Relaxed surfaces of Sc2Co2In (P4/mbm)

Miller indices refer to the conventional cell with roughly a = 7.1 Å, c = 3.3 Å. A slab's termination, or an adsorbate's site, needn't be the most stable one. Unless it was free, the lattice is the bulk crystal's, which may come from another functional.

A (201) slab with N added as an adsorbate (12 Co, 6 In, 1 N and 12 Sc atoms, net moment 2.1 μB), relaxed in RPBE with the first 16 atoms held:
31
Lattice="7.1316 0 0 0 10.0198 0 0 0 21.0566" pbc="T T F"
Sc 4.847 0.161 6.505
Co 4.577 2.803 6.495
Sc 5.851 5.171 6.505
Co 6.121 7.813 6.495
In 0.083 2.3 6.657
In 3.483 7.31 6.657
Sc 2.408 4.42 7.228
Sc 1.157 9.43 7.228
Co 2.704 1.738 7.304
Co 0.862 6.748 7.304
Co 6.276 0.426 8.623
Co 4.422 5.436 8.623
Sc 4.861 2.794 8.933
Sc 5.837 7.804 8.933
In 0 4.944 9.278
In 3.566 9.954 9.278
Sc 2.256 7.158 9.492
Sc 1.342 2.114 9.553
Co 0.842 9.492 9.97
Co 2.739 4.566 10.077
Co 6.292 2.923 11.16
Co 4.353 8.06 11.232
Sc 5.925 0.28 11.356
Sc 4.914 5.28 11.427
In 0 7.429 11.842
Co 1.031 1.663 11.916
In 3.643 2.433 11.948
Co 2.565 6.687 11.889
N 2.978 4.879 12.047
Sc 2.392 9.497 12.1
Sc 1.043 4.306 12.303

A (201) slab with N added as an adsorbate (12 Co, 6 In, 1 N and 12 Sc atoms, net moment 2.8 μB), relaxed in RPBE with the first 16 atoms held:
31
Lattice="7.1316 0 0 0 10.0198 0 0 0 21.0566" pbc="T T F"
Sc 4.847 0.161 6.505
Co 4.577 2.803 6.495
Sc 5.851 5.171 6.505
Co 6.121 7.813 6.495
In 0.083 2.3 6.657
In 3.483 7.31 6.657
Sc 2.408 4.42 7.228
Sc 1.157 9.43 7.228
Co 2.704 1.738 7.304
Co 0.862 6.748 7.304
Co 6.276 0.426 8.623
Co 4.422 5.436 8.623
Sc 4.861 2.794 8.933
Sc 5.837 7.804 8.933
In 0 4.944 9.278
In 3.566 9.954 9.278
Sc 1.281 2.054 9.526
Sc 2.289 7.065 9.562
Co 0.898 9.379 9.786
Co 2.646 4.364 10.001
Co 6.218 3.347 11.202
Co 4.434 8.151 11.209
Sc 4.695 5.548 11.306
Sc 6.05 0.573 11.501
In 3.671 2.633 11.861
In 7.007 7.639 11.868
Co 1.038 2.401 11.999
Co 2.496 7.18 11.984
Sc 2.166 9.826 12.148
Sc 1.328 4.945 12.154
N 0.537 0.847 12.7

A (201) slab with N added as an adsorbate (12 Co, 6 In, 1 N and 12 Sc atoms, net moment 2.5 μB), relaxed in RPBE with the first 16 atoms held:
31
Lattice="7.1316 0 0 0 10.0198 0 0 0 21.0566" pbc="T T F"
Sc 4.847 0.161 6.505
Co 4.577 2.803 6.495
Sc 5.851 5.171 6.505
Co 6.121 7.813 6.495
In 0.083 2.3 6.657
In 3.483 7.31 6.657
Sc 2.408 4.42 7.228
Sc 1.157 9.43 7.228
Co 2.704 1.738 7.304
Co 0.862 6.748 7.304
Co 6.276 0.426 8.623
Co 4.422 5.436 8.623
Sc 4.861 2.794 8.933
Sc 5.837 7.804 8.933
In 0 4.944 9.278
In 3.566 9.954 9.278
Sc 1.241 2.077 9.511
Sc 2.314 7.107 9.452
Co 0.921 9.381 9.95
Co 2.734 4.445 10.043
Co 6.14 3.031 11.082
Co 4.558 7.808 11.088
Sc 6.022 0.305 11.336
Sc 4.77 5.265 11.45
Co 1.676 0.812 11.625
Co 2.267 6.13 11.65
N 0.25 1.899 11.888
In 3.712 2.355 11.851
In 7.116 7.366 11.874
Sc 1.083 3.806 12.237
Sc 2.846 8.668 12.321

A (201) slab (12 Co, 6 In and 12 Sc atoms, net moment 2.4 μB), relaxed in RPBE with the first 16 atoms held:
30
Lattice="7.1316 0 0 0 10.0198 0 0 0 21.0566" pbc="T T F"
Sc 4.847 0.161 6.505
Co 4.577 2.803 6.495
Sc 5.851 5.171 6.505
Co 6.121 7.813 6.495
In 0.083 2.3 6.657
In 3.483 7.31 6.657
Sc 2.408 4.42 7.228
Sc 1.157 9.43 7.228
Co 2.704 1.738 7.304
Co 0.862 6.748 7.304
Co 6.276 0.426 8.623
Co 4.422 5.436 8.623
Sc 4.861 2.794 8.933
Sc 5.837 7.804 8.933
In 0 4.944 9.278
In 3.566 9.954 9.278
Sc 1.292 2.087 9.624
Sc 2.273 7.097 9.619
Co 2.704 4.453 9.936
Co 0.862 9.463 9.929
Co 6.265 3.134 11.25
Co 4.431 8.146 11.246
Sc 5.973 0.463 11.325
Sc 4.729 5.473 11.325
In 3.647 2.579 11.897
In 7.052 7.589 11.894
Co 1.016 2.082 12.062
Sc 1.283 4.721 12.05
Co 2.556 7.092 12.057
Sc 2.276 9.733 12.051
